Relaxed structures: Pm-3m KZnF3(100) on Pnnm FeSe2(101)

2 cells of KZnF3(100) on 1 of FeSe2(101), with [01-1] along [010]; the film is strained by +4.5% and +0.7% in the plane and −1.5% along its normal. The learned potential PET-MAD placed the film on the substrate, for up to three pairs of terminations. DFT then relaxed up to 6 Å on each side of the interface, with the rest of the substrate held and the rest of the film rigid, and the same atoms of each slab alone.

The interface (30 F, 16 Fe, 10 K, 32 Se and 10 Zn atoms), relaxed in r2SCAN+rVV10:
98
Lattice="5.745 0 0 0 5.9593 0 0 0 56" pbc="T T F"
Se 2.106 2.134 7.332
Se 0.755 5.115 7.33
Fe 2.791 0.012 8.056
Fe 0.078 2.991 8.054
Se 4.98 0.79 8.43
Se 3.631 3.77 8.428
Se 2.111 0.094 10.18
Se 0.758 3.074 10.179
Fe 0.002 0.926 10.741
Fe 2.87 3.907 10.74
Se 3.629 1.742 11.354
Se 4.986 4.72 11.354
Se 0.75 0.949 12.988
Se 2.122 3.929 12.988
Fe 2.873 1.764 13.599
Fe 0 4.744 13.599
Se 4.995 2.579 14.209
Se 3.623 5.559 14.209
Se 2.122 1.788 15.848
Se 0.75 4.768 15.848
Fe 0 2.603 16.458
Fe 2.873 5.583 16.458
Se 4.995 0.439 17.068
Se 3.623 3.418 17.068
Se 0.75 2.627 18.706
Se 2.122 5.607 18.706
Fe 0 0.463 19.317
Fe 2.873 3.442 19.317
Se 3.623 1.278 19.927
Se 4.995 4.257 19.927
Se 0.75 0.487 21.566
Se 2.122 3.466 21.566
Fe 2.873 1.302 22.176
Fe 0 4.281 22.176
Se 4.995 2.117 22.786
Se 3.623 5.096 22.786
Se 2.116 1.321 24.424
Se 0.756 4.301 24.425
Fe 5.74 2.131 25.03
Fe 2.877 5.111 25.03
Se 3.627 2.976 25.618
Se 4.99 5.956 25.618
Se 0.756 2.214 27.324
Se 2.115 5.194 27.324
Fe 5.694 0.022 27.764
Fe 2.923 3.001 27.763
Se 3.628 0.899 28.406
Se 4.987 3.879 28.406
F 1.545 2.395 30.576
F 1.317 5.376 30.572
Zn 2.856 0.765 30.838
Zn 0.006 3.745 30.839
F 4.372 2.217 31.04
F 4.234 5.197 31.039
K 5.725 0.729 32.782
F 2.683 0.779 32.787
K 2.881 3.71 32.783
F 0.179 3.763 32.787
F 4.306 2.24 34.716
F 4.3 5.22 34.717
Zn 2.854 0.75 34.766
F 1.428 2.241 34.815
Zn 0.007 3.73 34.766
F 1.433 5.221 34.816
F 2.867 0.75 36.742
K 5.739 0.75 36.742
K 2.867 3.73 36.742
F 5.739 3.73 36.742
Zn 2.867 0.75 38.728
F 1.431 2.24 38.728
F 4.303 2.24 38.728
Zn 5.739 3.73 38.728
F 1.431 5.219 38.728
F 4.303 5.219 38.728
F 2.867 0.75 40.714
K 5.739 0.75 40.714
K 2.867 3.73 40.714
F 5.739 3.73 40.714
Zn 2.867 0.75 42.7
F 1.431 2.24 42.7
F 4.303 2.24 42.7
Zn 5.739 3.73 42.7
F 1.431 5.219 42.7
F 4.303 5.219 42.7
K 5.738 0.748 44.636
K 2.865 3.727 44.636
F 2.867 0.75 44.682
F 5.739 3.73 44.682
F 1.43 2.242 46.624
F 4.303 2.239 46.623
F 1.43 5.218 46.623
F 4.302 5.221 46.624
Zn 2.864 0.749 46.68
Zn 5.737 3.729 46.68
K 5.74 0.752 48.43
K 2.867 3.732 48.43
F 2.864 0.752 48.634
F 5.736 3.732 48.634

The strained slab of Pm-3m KZnF3(100) alone (30 F, 10 K and 10 Zn atoms), relaxed in r2SCAN+rVV10:
50
Lattice="5.745 0 0 0 5.9593 0 0 0 32" pbc="T T F"
Zn 2.865 0.722 7.137
F 4.234 2.128 7.062
F 1.362 2.296 7.064
Zn 5.736 3.701 7.137
F 4.365 5.108 7.062
F 1.494 5.276 7.065
K 5.738 0.723 9.029
K 2.864 3.702 9.029
F 2.867 0.721 9.096
F 5.734 3.7 9.096
Zn 2.865 0.72 11.076
F 1.429 2.209 11.062
F 4.301 2.21 11.064
Zn 5.737 3.7 11.076
F 1.429 5.189 11.062
F 4.301 5.19 11.064
F 2.865 0.72 13.049
K 5.738 0.72 13.049
K 2.865 3.699 13.049
F 5.738 3.699 13.049
Zn 2.865 0.72 15.035
F 1.429 2.209 15.035
F 4.302 2.209 15.035
Zn 5.738 3.699 15.035
F 1.429 5.189 15.035
F 4.302 5.189 15.035
F 2.865 0.72 17.021
K 5.738 0.72 17.021
K 2.865 3.699 17.021
F 5.738 3.699 17.021
Zn 2.865 0.72 19.007
F 1.429 2.209 19.007
F 4.302 2.209 19.007
Zn 5.738 3.699 19.007
F 1.429 5.189 19.007
F 4.302 5.189 19.007
K 5.736 0.717 20.943
K 2.864 3.697 20.943
F 2.866 0.72 20.989
F 5.738 3.7 20.989
F 1.428 2.212 22.93
F 4.301 2.208 22.93
F 1.429 5.188 22.93
F 4.301 5.191 22.93
Zn 2.863 0.719 22.987
Zn 5.735 3.698 22.987
K 5.739 0.722 24.736
K 2.866 3.701 24.736
F 2.862 0.722 24.941
F 5.735 3.701 24.941

The interface (30 F, 16 Fe, 10 K, 32 Se and 10 Zn atoms), relaxed in r2SCAN+rVV10:
98
Lattice="5.745 0 0 0 5.9593 0 0 0 56" pbc="T T F"
Se 2.106 2.134 7.21
Se 0.755 5.115 7.208
Fe 2.791 0.012 7.934
Fe 0.078 2.991 7.932
Se 4.98 0.79 8.309
Se 3.631 3.77 8.307
Se 2.111 0.094 10.058
Se 0.758 3.074 10.057
Fe 0.002 0.926 10.619
Fe 2.87 3.907 10.618
Se 3.629 1.742 11.232
Se 4.986 4.72 11.233
Se 0.75 0.949 12.867
Se 2.122 3.929 12.867
Fe 2.873 1.764 13.477
Fe 0 4.744 13.477
Se 4.995 2.579 14.087
Se 3.623 5.559 14.087
Se 2.122 1.788 15.726
Se 0.75 4.768 15.726
Fe 0 2.603 16.336
Fe 2.873 5.583 16.336
Se 4.995 0.439 16.946
Se 3.623 3.418 16.946
Se 0.75 2.627 18.585
Se 2.122 5.607 18.585
Fe 0 0.463 19.195
Fe 2.873 3.442 19.195
Se 3.623 1.278 19.805
Se 4.995 4.257 19.805
Se 0.75 0.487 21.444
Se 2.122 3.466 21.444
Fe 2.873 1.302 22.054
Fe 0 4.281 22.054
Se 4.995 2.117 22.664
Se 3.623 5.096 22.664
Se 2.111 1.325 24.303
Se 0.753 4.305 24.303
Fe 5.735 2.134 24.906
Fe 2.872 5.114 24.905
Se 4.98 0.006 25.486
Se 3.624 2.984 25.49
Se 0.754 2.237 27.222
Se 2.097 5.216 27.223
Fe 5.662 0.041 27.621
Fe 2.931 3.019 27.625
Se 3.639 0.937 28.299
Se 4.957 3.918 28.289
F 2.516 2.769 30.91
F 5.551 5.752 30.926
K 2.545 5.587 31.149
K 5.485 2.597 31.193
F 3.998 1.178 32.909
Zn 2.579 2.677 32.868
F 4.028 4.163 32.907
Zn 5.455 5.655 32.875
F 1.161 1.185 32.974
F 1.133 4.16 32.97
F 2.6 2.686 34.868
K 5.449 2.674 34.913
K 2.577 5.659 34.906
F 5.429 5.666 34.87
F 1.14 1.192 36.846
F 4.013 1.192 36.846
Zn 2.577 2.682 36.846
F 1.14 4.171 36.846
F 4.013 4.171 36.846
Zn 5.449 5.661 36.846
F 2.577 2.682 38.832
K 5.449 2.682 38.832
K 2.577 5.661 38.832
F 5.449 5.661 38.832
F 1.14 1.192 40.818
F 4.013 1.192 40.818
Zn 2.577 2.682 40.818
F 1.14 4.171 40.818
F 4.013 4.171 40.818
Zn 5.449 5.661 40.818
F 2.577 2.682 42.804
K 5.449 2.682 42.804
K 2.577 5.661 42.804
F 5.449 5.661 42.804
F 1.139 1.191 44.782
F 4.011 1.193 44.782
Zn 2.575 2.68 44.78
F 1.138 4.173 44.782
F 4.012 4.17 44.782
Zn 5.447 5.66 44.78
F 2.576 2.681 46.759
K 5.447 2.682 46.834
K 2.575 5.662 46.834
F 5.448 5.661 46.759
Zn 2.573 2.684 48.722
Zn 5.446 5.663 48.722
F 1.139 1.195 48.775
F 4.008 1.194 48.775
F 1.135 4.174 48.775
F 4.012 4.174 48.775

The strained slab of Pm-3m KZnF3(100) alone (30 F, 10 K and 10 Zn atoms), relaxed in r2SCAN+rVV10:
50
Lattice="5.745 0 0 0 5.9593 0 0 0 32" pbc="T T F"
F 2.554 2.674 7.069
F 5.427 5.654 7.069
K 5.428 2.673 7.275
K 2.556 5.652 7.275
Zn 2.554 2.671 9.023
Zn 5.427 5.65 9.023
F 1.121 1.181 9.078
F 3.992 1.183 9.077
F 1.119 4.163 9.077
F 3.993 4.161 9.078
F 2.556 2.671 11.02
F 5.429 5.651 11.02
K 5.429 2.672 11.066
K 2.557 5.652 11.066
F 1.12 1.182 13.001
F 3.993 1.182 13.001
Zn 2.557 2.672 13.001
F 1.12 4.162 13.001
F 3.993 4.162 13.001
Zn 5.429 5.651 13.001
F 2.557 2.672 14.987
K 5.429 2.672 14.987
K 2.557 5.651 14.987
F 5.429 5.651 14.987
F 1.12 1.182 16.973
F 3.993 1.182 16.973
Zn 2.557 2.672 16.973
F 1.12 4.162 16.973
F 3.993 4.162 16.973
Zn 5.429 5.651 16.973
F 2.557 2.672 18.959
K 5.429 2.672 18.959
K 2.557 5.651 18.959
F 5.429 5.651 18.959
F 1.12 1.181 20.937
F 3.991 1.184 20.938
Zn 2.555 2.671 20.936
F 1.119 4.163 20.938
F 3.992 4.161 20.937
Zn 5.427 5.65 20.936
F 2.556 2.671 22.915
F 5.428 5.651 22.915
K 5.427 2.672 22.989
K 2.555 5.652 22.989
F 1.119 1.185 24.93
F 3.988 1.185 24.931
Zn 2.554 2.674 24.877
F 1.116 4.164 24.931
F 3.992 4.164 24.93
Zn 5.426 5.653 24.877
